Relaxed point defects in Zr3Ni (Cmcm)

Each is one defect in a periodic cell, named by the atoms that it adds and removes. Nearby atoms may have rearranged, and its site needn't be the most stable one. Unless it was free, the lattice is the bulk crystal's, which may come from another functional.

One Zr vacancy (Ni12Zr35), relaxed in r2SCAN:
47
Lattice="-9.7141 0 0 4.857 5.363 9.1719 0 21.4519 18.3438" pbc="T T T"
Ni -8.329 2.304 2.141
Ni -1.386 2.304 2.141
Ni -4.857 2.364 2.253
Zr -1.63 3.919 5.069
Zr 1.629 3.919 5.069
Zr -4.857 3.982 5.068
Zr 0 6.208 6.889
Zr -6.45 6.314 6.858
Zr -3.265 6.314 6.858
Zr -6.431 9.199 8.613
Zr -3.283 9.199 8.613
Zr 0 9.278 8.704
Ni -4.857 6.945 9.287
Zr -1.669 6.771 9.656
Zr 1.668 6.771 9.656
Zr -1.669 9.773 11.443
Zr 1.668 9.773 11.443
Ni -8.043 13.137 11.423
Ni -1.671 13.137 11.423
Ni -4.857 13.202 11.425
Zr -4.857 9.876 11.494
Zr 0 12.149 13.17
Zr -6.485 12.165 13.266
Zr -3.23 12.165 13.266
Zr -4.857 14.693 14.195
Zr -1.606 14.639 14.257
Zr 1.606 14.639 14.257
Ni -3.275 13.684 16.047
Ni 3.275 13.684 16.047
Zr 0 16.985 16.025
Zr -6.509 16.952 16.062
Zr -3.206 16.952 16.062
Zr -6.479 19.994 17.842
Zr -3.236 19.994 17.842
Zr 0 20.336 17.915
Zr -4.857 17.488 18.838
Zr -1.615 17.496 18.808
Zr 1.614 17.496 18.808
Zr -1.644 20.638 20.629
Zr 1.644 20.638 20.629
Zr -4.857 20.559 20.66
Zr -6.484 22.898 22.418
Zr -3.231 22.898 22.418
Zr 0 22.898 22.483
Ni 0 24.404 25.224
Ni -3.323 24.459 25.269
Ni 3.322 24.459 25.269

One Ni vacancy (Ni11Zr36), relaxed in r2SCAN:
47
Lattice="-9.7141 0 0 4.857 5.363 9.1719 0 21.4519 18.3438" pbc="T T T"
Ni -8.079 2.376 2.293
Ni -4.857 2.397 2.293
Ni -1.635 2.376 2.293
Zr -1.605 3.96 5.043
Zr 1.605 3.96 5.043
Zr -4.857 3.923 5.059
Zr 0 6.272 6.838
Zr -6.488 6.244 6.856
Zr -3.226 6.244 6.856
Zr -6.462 9.323 8.715
Zr -3.252 9.323 8.715
Zr 0 9.286 8.699
Zr -1.616 6.789 9.648
Zr 1.616 6.789 9.648
Zr -4.857 6.764 9.659
Zr -4.857 9.76 11.465
Zr -1.621 9.863 11.465
Zr 1.621 9.863 11.465
Ni -8.159 13.131 11.465
Ni -1.555 13.131 11.465
Zr -6.454 12.197 13.224
Zr -3.26 12.197 13.224
Zr 0 12.128 13.291
Zr -1.625 14.652 14.23
Zr 1.625 14.652 14.23
Zr -4.857 14.681 14.304
Ni -3.206 13.696 16.07
Ni 0 13.677 16.064
Ni 3.206 13.696 16.07
Zr -6.488 16.97 16.074
Zr -3.226 16.97 16.074
Zr 0 16.998 16.091
Zr 0 20.044 17.798
Zr -6.482 20.015 17.872
Zr -3.232 20.015 17.872
Zr -4.857 17.491 18.811
Zr -1.597 17.56 18.877
Zr 1.597 17.56 18.877
Zr -1.591 20.515 20.637
Zr 1.591 20.515 20.637
Zr -4.857 20.618 20.637
Zr 0 22.853 22.442
Zr -6.473 22.878 22.453
Zr -3.241 22.878 22.453
Ni -3.206 24.422 25.203
Ni 0 24.403 25.209
Ni 3.206 24.422 25.203
